Relaxed structures: I4/mmm In(101) on Fm-3m HfB12(111)

7 cells of In(101) on 3 of HfB12(111), with [12-1] along [1-21]; the film is strained by +3.1% and +2.4% in the plane and −4.6% along its normal. The learned potential PET-MAD placed the film on the substrate, for up to three pairs of terminations. DFT then relaxed up to 6 Å on each side of the interface, with the rest of the substrate held and the rest of the film rigid, and the same atoms of each slab alone.

The interface (B108Hf9In35), relaxed in r2SCAN+rVV10:
152
Lattice="0 9.0185 0 -7.8103 -4.5093 0 0 0 38.4" pbc="T T F"
B -6.008 -2.543 7.258
B -4.405 -2.54 7.257
B -7.806 0.581 7.256
B -2.599 0.581 7.256
B -7.009 1.969 7.257
B -3.404 1.966 7.258
B -1.802 1.969 7.257
B -5.203 5.09 7.256
B -0.801 6.475 7.258
Hf -5.213 0.007 8.145
Hf -0.007 0.007 8.145
Hf -2.61 4.516 8.145
B -6.942 -2.001 8.506
B -3.472 -2.003 8.508
B -7.809 -0.497 8.507
B -2.602 -0.497 8.507
B -6.075 2.506 8.508
B -4.339 2.508 8.506
B -0.868 2.506 8.508
B -5.205 4.012 8.507
B -1.735 7.017 8.506
B -6.931 -3.031 9.972
B -6.047 -1.502 9.974
B -4.369 -1.501 9.975
B -6.927 0.025 9.975
B -3.488 0.025 9.973
B -1.721 0.025 9.975
B -6.088 1.479 9.975
B -4.328 1.478 9.972
B -0.882 1.479 9.975
B -6.972 3.008 9.975
B -3.443 3.007 9.974
B -1.765 3.008 9.975
B -6.092 4.534 9.973
B -4.324 4.534 9.975
B -0.885 4.534 9.973
B -3.485 5.988 9.975
B -1.724 5.987 9.972
B -0.84 7.517 9.974
B -6.926 -0.992 11.422
B -3.487 -0.992 11.422
B -1.719 -0.992 11.422
B -5.206 1.986 11.421
B 0.001 1.986 11.421
B -6.09 3.517 11.422
B -4.323 3.517 11.422
B -0.883 3.517 11.422
B -2.603 6.496 11.421
Hf -5.207 -3.006 12.098
Hf -2.603 1.503 12.098
Hf 0 6.012 12.098
B -6.091 -0.51 12.78
B -4.323 -0.51 12.78
B -0.884 -0.51 12.78
B -5.207 1.021 12.78
B 0 1.021 12.78
B -6.926 3.999 12.78
B -3.487 3.999 12.78
B -1.719 3.999 12.78
B -2.603 5.53 12.78
B -6.926 -2.978 14.223
B -6.091 -1.531 14.223
B -4.323 -1.531 14.223
B -6.975 0 14.223
B -3.439 0 14.223
B -1.768 0 14.223
B -6.091 1.531 14.223
B -4.323 1.531 14.223
B -0.884 1.531 14.223
B -6.926 2.978 14.223
B -3.487 2.978 14.223
B -1.719 2.978 14.223
B -6.042 4.509 14.223
B -4.371 4.509 14.223
B -0.835 4.509 14.223
B -3.487 6.04 14.223
B -1.719 6.04 14.223
B -0.884 7.487 14.223
B -6.928 -3.997 15.665
B -5.208 -1.019 15.665
B -6.088 0.512 15.663
B -4.323 0.51 15.664
B -0.883 0.508 15.663
B -2.602 3.489 15.668
B -3.484 5.018 15.665
B -1.719 5.019 15.668
B 0.001 7.999 15.665
Hf -2.614 -1.49 16.562
Hf -5.221 3.009 16.561
Hf -0.018 3.019 16.558
B -6.094 -3.511 17.029
B -5.208 -1.983 17.029
B -6.928 0.999 17.028
B -3.49 0.995 17.027
B -1.725 0.992 17.028
B -2.605 2.525 17.036
B -4.325 5.506 17.031
B -0.885 5.504 17.035
B -0.002 7.036 17.03
B -6.973 -2.976 18.49
B -6.114 -1.49 18.489
B -4.327 -1.487 18.504
B -6.968 -0.019 18.482
B -3.47 -0.01 18.504
B -1.756 -0.019 18.496
B -6.066 1.534 18.494
B -4.364 1.529 18.489
B -0.863 1.538 18.481
B -6.931 3.013 18.505
B -3.509 3.019 18.5
B -1.724 3.02 18.51
B -6.082 4.494 18.502
B -4.368 4.491 18.491
B -0.87 4.496 18.51
B -1.762 6.043 18.499
B -3.467 6.05 18.489
B -0.9 7.528 18.496
In -2.642 4.544 20.339
In -5.238 -2.995 20.357
In -5.214 0.005 20.361
In -0.017 0.015 20.365
In -7.804 1.48 20.385
In -2.591 1.526 20.38
In -4.09 0.804 23.068
In -0.106 7.637 23.065
In -5.871 -2.599 23.217
In -2.275 4.326 23.216
In -7.111 0.165 23.371
In -1.096 1.498 23.385
In -5.071 3.513 23.665
In -2.965 7.193 23.688
In -5.193 -1.323 26.266
In -1.845 -0.678 26.266
In -7.424 1.254 26.266
In -4.077 1.898 26.266
In -0.73 2.543 26.266
In -6.308 4.475 26.266
In -2.961 5.119 26.266
In -7.065 -0.701 28.785
In -3.718 -0.056 28.785
In -0.371 0.588 28.785
In -5.949 2.52 28.785
In -2.602 3.164 28.785
In -4.834 5.741 28.785
In -1.486 6.385 28.785
In -6.705 -2.641 31.417
In -5.589 0.58 31.417
In -2.242 1.224 31.417
In -4.473 3.801 31.417
In -1.126 4.445 31.417
In -3.357 7.022 31.417
In -0.01 7.666 31.417

The strained slab of I4/mmm In(101) alone (In35), relaxed in r2SCAN+rVV10:
35
Lattice="0 9.0185 0 -7.8103 -4.5093 0 0 0 24" pbc="T T F"
In -7.32 -3.258 6.849
In -6.205 -0.037 6.849
In -2.857 0.607 6.849
In -5.089 3.184 6.849
In -1.742 3.828 6.849
In -3.973 6.405 6.849
In -0.626 7.049 6.849
In -5.99 -2.035 9.438
In -2.642 -1.391 9.438
In -4.874 1.186 9.438
In -1.527 1.83 9.438
In -7.105 3.763 9.438
In -3.758 4.407 9.438
In -0.411 5.051 9.438
In -4.599 -0.823 11.995
In -1.252 -0.178 11.995
In -6.83 1.754 11.995
In -3.483 2.398 11.995
In -0.136 3.042 11.995
In -5.715 4.975 11.995
In -2.367 5.619 11.995
In -7.587 -3.422 14.515
In -6.471 -0.201 14.515
In -3.124 0.443 14.515
In -5.356 3.02 14.515
In -2.008 3.664 14.515
In -4.24 6.241 14.515
In -0.893 6.885 14.515
In -6.111 -2.141 17.147
In -2.764 -1.497 17.147
In -4.995 1.08 17.147
In -1.648 1.724 17.147
In -7.227 3.656 17.147
In -3.879 4.301 17.147
In -0.532 4.945 17.147

The interface (B108Hf9In35), relaxed in r2SCAN+rVV10:
152
Lattice="0 9.0185 0 -7.8103 -4.5093 0 0 0 38.4" pbc="T T F"
B -3.834 -0.221 7.347
B -6.437 4.288 7.347
B -1.231 4.288 7.347
B -7.291 -3.232 7.358
B -4.688 1.277 7.358
B -2.084 5.786 7.358
B -6.392 1.313 7.647
B -1.185 1.313 7.647
B -3.789 5.822 7.647
B -6.366 -1.841 7.733
B -4.621 -1.72 7.672
B -7.367 -0.118 7.711
B -2.161 -0.118 7.711
B -3.763 2.669 7.733
B -7.224 2.789 7.672
B -2.018 2.789 7.672
B -4.764 4.391 7.711
B -1.16 7.178 7.733
B -7.776 -2.544 8.975
B -3.473 -0.929 8.98
B -5.172 1.965 8.975
B -6.077 3.58 8.98
B -0.87 3.58 8.98
B -2.569 6.474 8.975
B -6.957 -1.021 9.115
B -4.354 3.489 9.115
B -1.751 7.998 9.115
Hf -2.612 1.493 9.876
Hf -5.215 6.002 9.876
Hf -0.009 6.002 9.876
B -6.082 -0.512 10.433
B -4.314 -0.494 10.395
B -5.207 1.025 10.393
B 0 1.025 10.393
B -6.918 4.015 10.395
B -3.478 3.997 10.433
B -1.711 4.015 10.395
B -2.603 5.534 10.393
B -0.875 8.507 10.433
B -6.926 -2.978 11.859
B -6.091 -1.531 11.859
B -4.323 -1.531 11.859
B -6.975 0 11.859
B -3.439 0 11.859
B -1.768 0 11.859
B -6.091 1.531 11.859
B -4.323 1.531 11.859
B -0.884 1.531 11.859
B -6.926 2.978 11.859
B -3.487 2.978 11.859
B -1.719 2.978 11.859
B -6.042 4.509 11.859
B -4.371 4.509 11.859
B -0.835 4.509 11.859
B -3.487 6.04 11.859
B -1.719 6.04 11.859
B -0.884 7.487 11.859
B -6.926 -3.999 13.302
B -5.207 -1.021 13.302
B -6.091 0.51 13.302
B -4.323 0.51 13.302
B -0.884 0.51 13.302
B -2.603 3.488 13.302
B -3.487 5.02 13.302
B -1.719 5.02 13.302
B 0 7.998 13.302
Hf -2.603 -1.503 13.984
Hf -5.207 3.006 13.984
Hf 0 3.006 13.984
B -3.5 1.025 14.628
B -1.74 0.96 14.635
B -2.568 2.516 14.626
B -5.269 -1.989 14.681
B -6.955 0.923 14.718
B -7.739 2.53 14.707
B -6.061 5.446 14.679
B -4.295 5.553 14.688
B -0.932 5.565 14.708
B -6.976 -2.96 16.015
B -4.267 -1.504 16.011
B -3.484 -0.024 16.026
B -0.836 1.484 16.035
B -3.469 3.023 16.033
B -4.355 4.439 16.02
B -1.728 -0.066 16.067
B -4.389 1.523 16.065
B -6.071 1.574 16.141
B -1.676 3.03 16.052
B -0.797 4.47 16.121
B -0.931 7.465 16.131
B -6.841 -0.023 16.232
B -6.97 3.091 16.224
B -1.798 5.928 16.239
B -5.972 -1.502 16.309
B -6.118 4.582 16.302
B -3.512 5.92 16.316
B -2.628 0.484 17.479
B -3.461 2.019 17.474
B -1.711 1.983 17.469
B -6.203 -2.817 17.552
B -4.543 -2.24 17.553
B -4.867 5.049 17.551
B -7.719 0.456 17.709
B -6.941 2.101 17.705
B -0.938 6.452 17.709
Hf -5.053 0.259 18.049
Hf -2.448 4.241 18.042
Hf -0.3 -0.001 18.052
B -7.707 -0.728 18.944
B -2.645 -0.413 18.901
B -0.929 2.408 18.893
B -4.217 2.494 18.897
B -5.932 2.727 18.944
B -4.762 4.067 18.945
B -1.987 7.021 18.935
B -7.108 -2.41 18.951
B -3.733 -1.668 18.95
In -2.575 1.549 20.529
In -5.625 -1.328 20.619
In -6.457 4.788 20.632
In -3.551 5.529 20.636
In -5.786 1.589 21.029
In -0.841 4.404 21.055
In -1.093 7.716 21.063
In -1.181 0.662 23.281
In -6.643 -1.736 23.434
In -2.592 3.505 23.354
In -5.665 4.12 23.435
In -3.373 6.772 23.425
In -4.386 0.746 23.474
In -7.791 1.495 23.583
In -3.019 -0.587 26.074
In -6.367 0.058 26.074
In -0.788 1.99 26.074
In -4.135 2.634 26.074
In -7.482 3.279 26.074
In -1.904 5.211 26.074
In -5.251 5.855 26.074
In -7.085 -3.808 28.594
In -4.853 -1.231 28.594
In -2.622 1.346 28.594
In -5.969 1.99 28.594
In -0.39 3.923 28.594
In -3.737 4.567 28.594
In -1.506 7.144 28.594
In -6.7 -1.869 31.226
In -1.121 0.064 31.226
In -4.469 0.708 31.226
In -2.237 3.284 31.226
In -5.584 3.929 31.226
In -0.006 5.861 31.226
In -3.353 6.505 31.226
